Relaxed structures from a DFT study of gaseous SnMe3Cl; name: chlorotrimethyltin

They can include metastable forms and fragments. An ion may have rearranged or come apart. Learned potentials proposed many of the starting structures.

The neutral form of SnMe3Cl (3 C, 1 Cl, 9 H and 1 Sn atoms, singlet), relaxed in ωB97X-D3(BJ):
14
pbc="F F F"
Sn 0.257 -0.023 -0.253
C -1.557 0.171 -1.334
H -2.411 0.257 -0.646
H -1.704 -0.71 -1.975
H -1.519 1.067 -1.97
C 0.759 1.697 0.882
H 0.776 2.582 0.23
H 1.755 1.57 1.33
H 0.025 1.861 1.686
C 0.402 -1.833 0.842
H -0.347 -1.859 1.648
H 0.233 -2.689 0.173
H 1.403 -1.924 1.285
Cl 1.928 -0.166 -1.896

The cation of SnMe3Cl (3 C, 1 Cl, 9 H and 1 Sn atoms, charge +1, doublet), relaxed in ωB97X-D3(BJ):
14
pbc="F F F"
Sn 0.169 -0.356 -0.505
C -1.617 0.345 -1.35
H -2.382 0.483 -0.574
H -1.962 -0.407 -2.077
H -1.416 1.289 -1.873
C 0.672 1.628 0.92
H 0.584 2.396 0.143
H 1.679 1.333 1.237
H -0.154 1.51 1.632
C 0.566 -1.848 0.911
H -0.148 -1.789 1.744
H 0.467 -2.822 0.407
H 1.597 -1.731 1.271
Cl 1.946 -0.03 -1.885

The anion of SnMe3Cl (3 C, 1 Cl, 9 H and 1 Sn atoms, charge -1, doublet), relaxed in ωB97X-D3(BJ):
14
pbc="F F F"
Sn 0.663 -0.245 -0.504
C -1.325 -0.008 -1.343
H -2.065 0.102 -0.531
H -1.605 -0.88 -1.956
H -1.342 0.887 -1.983
C 0.845 1.494 0.781
H 0.837 2.403 0.161
H 1.787 1.47 1.353
H 0.002 1.525 1.494
C 0.168 -1.766 1.077
H -0.682 -1.381 1.671
H -0.119 -2.728 0.622
H 1.028 -1.932 1.747
Cl 1.809 1.058 -2.59
